Relaxed surfaces of Bi2Cr5O18 (P1)

Miller indices refer to the conventional cell with roughly a = 4.9 Å, b = 5.0 Å, c = 16.5 Å, alpha = 86.2°, beta = 81.9°, gamma = 69.3°. A slab's termination, or an adsorbate's site, needn't be the most stable one. Unless it was free, the lattice is the bulk crystal's, which may come from another functional.

A (001) slab (2 Bi, 5 Cr and 18 O atoms), relaxed in r2SCAN+rVV10 with the first 11 atoms held:
25
Lattice="4.8696 0 0 1.7683 4.6292 0 0 0 30.8439" pbc="T T F"
O 5.431 4.096 12.513
O 1.123 1.53 12.602
Cr 1.73 3.014 12.664
O 2.621 3.213 14.146
O 0.764 0.943 15.519
Cr 3.109 4.118 15.546
O 4.675 4.186 15.565
O 2.514 3.265 16.941
O 2.171 0.903 18.265
Cr 2.842 2.347 18.382
O 4.424 2.169 18.668
O 4.99 1.709 7.229
O 2.802 1.646 8.709
Cr 4.429 1.925 8.663
O 4.726 3.499 9.162
O 5.093 0.839 9.795
Bi 2.242 0.389 10.512
O 2.776 3.123 11.395
O 2.15 3.084 19.664
Bi 0.624 0.95 20.501
O 3.444 0.362 20.96
O 5.111 2.448 22.014
O 3.024 4.248 22.21
Cr 4.668 4.039 22.265
O 5.239 4.542 23.622

A (001) slab (4 Bi, 10 Cr and 36 O atoms), relaxed in r2SCAN+rVV10 with the first 28 atoms held:
50
Lattice="4.8696 0 0 1.7683 4.6292 0 0 0 47.3942" pbc="T T F"
O 0.764 0.943 15.519
Cr 3.109 4.118 15.546
O 4.675 4.186 15.565
O 2.514 3.265 16.941
O 2.171 0.903 18.265
Cr 2.842 2.347 18.382
O 4.424 2.169 18.668
O 2.159 3.076 19.677
Bi 0.617 0.925 20.495
O 3.446 0.278 20.937
O 4.922 2.399 21.963
Cr 4.638 4.008 22.257
O 3.016 4.353 22.272
O 5.31 4.398 23.614
O 2.389 2.151 23.78
Cr 1.831 2.303 25.233
O 5.075 2.026 25.274
O 2.194 3.826 25.828
O 2.486 1.157 26.3
Bi 4.494 0.761 27.072
O 5.012 3.495 27.95
O 2.793 4.471 29.063
O 3.356 1.905 29.152
Cr 3.963 3.388 29.214
O 4.853 3.587 30.696
O 2.996 1.317 32.07
Cr 5.341 4.492 32.097
O 2.037 4.561 32.115
O 4.987 1.679 7.242
O 2.797 1.626 8.719
Cr 4.424 1.904 8.674
O 4.722 3.481 9.163
O 5.086 0.825 9.813
Bi 2.239 0.365 10.52
O 2.766 3.099 11.395
O 5.413 4.052 12.512
O 1.14 1.498 12.626
Cr 1.727 2.989 12.67
O 2.622 3.214 14.145
O 4.748 3.632 33.486
O 4.328 1.319 34.869
Cr 5.006 2.76 34.966
O 1.707 2.577 35.323
O 4.283 3.538 36.203
Bi 2.786 1.35 37.109
O 0.739 0.777 37.581
O 2.44 2.853 38.629
O 5.188 4.613 38.798
Cr 1.965 4.435 38.875
O 0.741 0.316 40.24
